Relaxed structures: P63mc AlN(10-10) on P4/mmm Ca3BN3(110)

5 cells of AlN(10-10) on 2 of Ca3BN3(110), with [0001] along [1-10]; the film is strained by +4.5% and +0.8% in the plane and −1.6% along its normal. The learned potential PET-MAD placed the film on the substrate, for up to three pairs of terminations. DFT then relaxed up to 6 Å on each side of the interface, with the rest of the substrate held and the rest of the film rigid, and the same atoms of each slab alone.

The interface (70 Al, 18 B, 54 Ca and 124 N atoms), relaxed in r2SCAN+rVV10:
266
Lattice="5.0128 0 0 0 16.1975 0 0 0 53.76" pbc="T T F"
Ca 2.508 2.194 7.376
N 5.007 2.688 7.432
B 0 4.04 7.383
N 0.003 5.391 7.439
Ca 2.509 5.897 7.377
Ca 2.508 10.293 7.376
N 5.007 10.787 7.432
B 0 12.139 7.383
N 0.003 13.49 7.439
Ca 2.509 13.996 7.377
Ca 0.003 8.097 7.513
N 2.503 8.093 7.487
Ca 0.003 16.195 7.513
N 2.503 16.192 7.487
Ca 0 2.271 9.887
N 2.504 2.705 9.898
B 2.507 4.05 9.892
N 2.509 5.395 9.902
Ca 0.002 5.825 9.889
N 0 8.097 9.899
Ca 2.507 8.096 9.934
Ca 0 10.369 9.887
N 2.504 10.804 9.898
B 2.507 12.149 9.892
N 2.509 13.494 9.902
Ca 0.002 13.924 9.889
N 0 16.196 9.899
Ca 2.507 16.195 9.934
Ca 0 0 12.398
N 2.506 0 12.398
Ca 2.506 2.25 12.398
N 0 2.703 12.398
B 0 4.049 12.398
N 0 5.396 12.398
Ca 2.506 5.848 12.398
Ca 0 8.099 12.398
N 2.506 8.099 12.398
Ca 2.506 10.349 12.398
N 0 10.802 12.398
B 0 12.148 12.398
N 0 13.494 12.398
Ca 2.506 13.947 12.398
N 0 0 14.905
Ca 2.506 0 14.905
Ca 0 2.25 14.905
N 2.506 2.703 14.905
B 2.506 4.049 14.905
N 2.506 5.396 14.905
Ca 0 5.848 14.905
N 0 8.099 14.905
Ca 2.506 8.099 14.905
Ca 0 10.349 14.905
N 2.506 10.802 14.905
B 2.506 12.148 14.905
N 2.506 13.494 14.905
Ca 0 13.947 14.905
Ca 0 0 17.411
N 2.506 0 17.411
Ca 2.506 2.25 17.411
N 0 2.703 17.411
B 0 4.049 17.411
N 0 5.396 17.411
Ca 2.506 5.848 17.411
Ca 0 8.099 17.411
N 2.506 8.099 17.411
Ca 2.506 10.349 17.411
N 0 10.802 17.411
B 0 12.148 17.411
N 0 13.494 17.411
Ca 2.506 13.947 17.411
N 0 0 19.918
Ca 2.506 0 19.918
Ca 0 2.25 19.918
N 2.506 2.703 19.918
B 2.506 4.049 19.918
N 2.506 5.396 19.918
Ca 0 5.848 19.918
N 0 8.099 19.918
Ca 2.506 8.099 19.918
Ca 0 10.349 19.918
N 2.506 10.802 19.918
B 2.506 12.148 19.918
N 2.506 13.494 19.918
Ca 0 13.947 19.918
Ca 0 0 22.424
N 2.506 0 22.424
Ca 2.506 2.25 22.424
N 0 2.703 22.424
B 0 4.049 22.424
N 0 5.396 22.424
Ca 2.506 5.848 22.424
Ca 0 8.099 22.424
N 2.506 8.099 22.424
Ca 2.506 10.349 22.424
N 0 10.802 22.424
B 0 12.148 22.424
N 0 13.494 22.424
Ca 2.506 13.947 22.424
N 0.005 8.099 24.825
Ca 2.518 8.098 24.849
Ca 2.464 0 24.895
N 4.928 -0.001 24.911
Ca 0.003 2.269 24.928
N 2.522 5.372 24.938
Ca 0.014 5.87 24.931
Ca 0.014 10.327 24.93
N 2.522 10.823 24.937
Ca 0.003 13.927 24.923
N 2.515 2.677 24.985
B 2.518 4.027 24.971
B 2.518 12.168 24.969
N 2.515 13.518 24.982
N 2.489 8.1 27.105
Ca 0.037 8.1 27.178
N 2.22 16.192 27.174
Ca 4.931 16.188 27.212
Ca 2.531 6.003 27.628
Ca 2.531 10.197 27.626
Ca 2.458 2.213 27.666
B 0.064 4.392 27.714
B 0.063 11.811 27.713
Ca 2.458 13.975 27.658
N 0.077 3.046 27.791
N 0.037 5.734 27.761
N 0.037 10.469 27.761
N 0.074 13.157 27.788
Al 4.771 3.181 29.829
Al 4.765 6.353 29.814
Al 4.765 9.854 29.813
Al 4.771 13.027 29.828
N 2.92 3.193 29.859
N 2.933 6.408 29.907
N 2.933 9.8 29.906
N 2.92 13.017 29.858
N 3.028 0.008 30.055
Al 4.776 0.007 30.329
N 0.4 8.104 30.418
Al 2.354 8.104 30.516
N 0.421 4.785 30.63
N 0.42 11.423 30.629
N 0.469 1.648 30.698
Al 2.378 1.631 30.73
Al 2.342 4.808 30.67
Al 2.342 11.401 30.669
N 0.468 14.562 30.695
Al 2.377 14.58 30.727
Al 4.825 4.865 32.442
N 2.902 8.104 32.409
Al 4.816 8.105 32.353
Al 4.825 11.344 32.441
N 2.934 1.644 32.54
Al 4.836 1.675 32.528
N 2.918 4.851 32.49
N 2.918 11.358 32.489
Al 4.835 14.534 32.526
N 2.933 14.566 32.538
N 0.405 6.499 33.247
N 0.406 9.711 33.247
N 0.416 0.006 33.274
Al 2.345 0.006 33.323
N 0.423 3.267 33.309
Al 2.333 3.268 33.331
Al 2.335 6.499 33.278
Al 2.336 9.71 33.278
N 0.423 12.943 33.309
Al 2.333 12.942 33.331
N 2.918 0.006 35.109
Al 4.835 0.006 35.092
N 2.918 3.245 35.109
Al 4.835 3.245 35.092
N 2.918 6.485 35.109
Al 4.835 6.485 35.092
N 2.918 9.724 35.109
Al 4.835 9.725 35.092
N 2.918 12.964 35.109
Al 4.835 12.964 35.092
N 0.412 1.626 35.936
N 0.412 4.866 35.936
N 0.412 8.105 35.936
N 0.412 11.345 35.936
N 0.412 14.584 35.936
Al 2.328 1.625 35.953
Al 2.328 4.865 35.953
Al 2.328 8.104 35.953
Al 2.328 11.344 35.953
Al 2.328 14.584 35.953
Al 4.835 1.626 37.736
Al 4.835 4.865 37.736
Al 4.835 8.105 37.736
Al 4.835 11.344 37.736
Al 4.835 14.584 37.736
N 2.918 1.625 37.752
N 2.918 4.865 37.752
N 2.918 8.104 37.752
N 2.918 11.344 37.752
N 2.918 14.583 37.752
N 0.412 0.006 38.58
Al 2.328 0.006 38.597
N 0.412 3.246 38.58
Al 2.328 3.245 38.597
N 0.412 6.485 38.58
Al 2.328 6.485 38.597
N 0.412 9.725 38.58
Al 2.328 9.724 38.597
N 0.412 12.964 38.58
Al 2.328 12.964 38.597
N 2.918 0.006 40.396
Al 4.835 0.006 40.379
N 2.918 3.245 40.396
Al 4.835 3.245 40.379
N 2.918 6.485 40.396
Al 4.835 6.485 40.379
N 2.918 9.724 40.396
Al 4.835 9.725 40.379
N 2.918 12.964 40.396
Al 4.835 12.964 40.379
N 0.412 1.626 41.223
Al 2.328 1.625 41.24
N 0.412 4.866 41.223
Al 2.328 4.865 41.24
N 0.412 8.105 41.223
Al 2.328 8.104 41.24
N 0.412 11.345 41.223
Al 2.328 11.344 41.24
N 0.412 14.584 41.223
Al 2.328 14.584 41.24
N 2.927 1.625 43.048
Al 4.853 1.626 43.03
N 2.927 4.864 43.048
Al 4.853 4.865 43.03
N 2.927 8.104 43.048
Al 4.853 8.105 43.03
N 2.927 11.343 43.048
Al 4.853 11.344 43.03
N 2.927 14.583 43.048
Al 4.853 14.584 43.03
N 0.416 0.007 43.848
Al 2.319 0.005 43.837
N 0.416 3.246 43.848
Al 2.319 3.245 43.837
N 0.416 6.486 43.848
Al 2.319 6.484 43.837
N 0.416 9.725 43.848
Al 2.319 9.724 43.837
N 0.416 12.965 43.848
Al 2.319 12.963 43.837
N 2.951 0.007 45.702
Al 4.876 0.005 45.729
N 2.951 3.246 45.702
Al 4.876 3.244 45.729
N 2.951 6.486 45.702
Al 4.876 6.484 45.729
N 2.951 9.725 45.702
Al 4.876 9.723 45.729
N 2.951 12.965 45.702
Al 4.876 12.963 45.729
Al 2.217 1.626 46.256
Al 2.217 4.866 46.256
Al 2.217 8.105 46.256
Al 2.217 11.345 46.256
Al 2.217 14.584 46.256
N 0.451 1.624 46.413
N 0.451 4.864 46.413
N 0.451 8.103 46.413
N 0.451 11.342 46.413
N 0.451 14.582 46.413

The strained slab of P63mc AlN(10-10) alone (70 Al and 70 N atoms), relaxed in r2SCAN+rVV10:
140
Lattice="5.0128 0 0 0 16.1975 0 0 0 30.24" pbc="T T F"
N 2.942 0.005 6.873
N 2.942 3.245 6.873
N 2.942 6.484 6.873
N 2.942 9.724 6.873
N 2.942 12.964 6.873
Al 4.708 0.005 7.03
Al 4.708 3.245 7.03
Al 4.708 6.485 7.03
Al 4.708 9.724 7.03
Al 4.708 12.964 7.03
N 0.429 1.625 7.591
Al 2.353 1.625 7.552
N 0.429 4.865 7.591
Al 2.353 4.865 7.552
N 0.429 8.104 7.591
Al 2.353 8.104 7.552
N 0.429 11.344 7.591
Al 2.353 11.344 7.552
N 0.429 14.583 7.591
Al 2.353 14.583 7.552
N 2.906 1.625 9.438
Al 4.809 1.625 9.442
N 2.906 4.865 9.438
Al 4.809 4.865 9.442
N 2.906 8.104 9.438
Al 4.809 8.105 9.442
N 2.906 11.344 9.438
Al 4.809 11.344 9.442
N 2.906 14.583 9.438
Al 4.809 14.583 9.442
N 0.402 0.006 10.239
N 0.402 3.245 10.239
N 0.401 6.485 10.239
N 0.402 9.724 10.239
N 0.402 12.963 10.239
Al 2.328 0.006 10.251
Al 2.328 3.245 10.251
Al 2.327 6.484 10.251
Al 2.328 9.724 10.25
Al 2.328 12.964 10.251
Al 4.819 0.006 12.046
Al 4.819 3.245 12.046
Al 4.819 6.485 12.046
Al 4.819 9.724 12.046
Al 4.819 12.964 12.046
N 2.902 0.005 12.063
N 2.902 3.245 12.063
N 2.902 6.484 12.063
N 2.902 9.724 12.063
N 2.902 12.963 12.063
N 0.396 1.626 12.89
Al 2.312 1.625 12.907
N 0.396 4.865 12.89
Al 2.312 4.865 12.907
N 0.396 8.105 12.89
Al 2.312 8.104 12.907
N 0.396 11.345 12.89
Al 2.312 11.344 12.907
N 0.396 14.584 12.89
Al 2.312 14.583 12.907
N 2.902 1.625 14.707
Al 4.819 1.626 14.69
N 2.902 4.865 14.707
Al 4.819 4.865 14.69
N 2.902 8.104 14.707
Al 4.819 8.105 14.69
N 2.902 11.344 14.707
Al 4.819 11.344 14.69
N 2.902 14.583 14.707
Al 4.819 14.584 14.69
N 0.396 0.006 15.534
N 0.396 3.246 15.534
N 0.396 6.485 15.534
N 0.396 9.725 15.534
N 0.396 12.964 15.534
Al 2.312 0.005 15.551
Al 2.312 3.245 15.551
Al 2.312 6.484 15.551
Al 2.312 9.724 15.551
Al 2.312 12.964 15.551
Al 4.819 0.006 17.333
Al 4.819 3.245 17.333
Al 4.819 6.485 17.333
Al 4.819 9.724 17.333
Al 4.819 12.964 17.333
N 2.902 0.005 17.35
N 2.902 3.245 17.35
N 2.902 6.484 17.35
N 2.902 9.724 17.35
N 2.902 12.963 17.35
N 0.396 1.626 18.178
Al 2.312 1.625 18.195
N 0.396 4.865 18.178
Al 2.312 4.865 18.195
N 0.396 8.105 18.178
Al 2.312 8.104 18.195
N 0.396 11.345 18.178
Al 2.312 11.344 18.195
N 0.396 14.584 18.178
Al 2.312 14.583 18.195
N 2.911 1.624 20.002
Al 4.837 1.626 19.984
N 2.911 4.864 20.002
Al 4.837 4.865 19.984
N 2.911 8.103 20.002
Al 4.837 8.105 19.984
N 2.911 11.343 20.002
Al 4.837 11.344 19.984
N 2.911 14.582 20.002
Al 4.837 14.584 19.984
N 0.4 0.007 20.802
Al 2.303 0.005 20.791
N 0.4 3.246 20.802
Al 2.303 3.244 20.791
N 0.4 6.486 20.802
Al 2.303 6.484 20.791
N 0.4 9.725 20.802
Al 2.303 9.723 20.791
N 0.4 12.965 20.802
Al 2.303 12.963 20.791
N 2.935 0.007 22.656
Al 4.86 0.005 22.683
N 2.935 3.246 22.656
Al 4.86 3.244 22.683
N 2.935 6.486 22.656
Al 4.86 6.484 22.683
N 2.935 9.725 22.656
Al 4.86 9.723 22.683
N 2.935 12.965 22.656
Al 4.86 12.963 22.683
Al 2.202 1.626 23.21
Al 2.202 4.866 23.21
Al 2.202 8.105 23.21
Al 2.202 11.345 23.21
Al 2.202 14.584 23.21
N 0.435 1.624 23.367
N 0.435 4.863 23.367
N 0.435 8.103 23.367
N 0.435 11.342 23.367
N 0.435 14.582 23.367
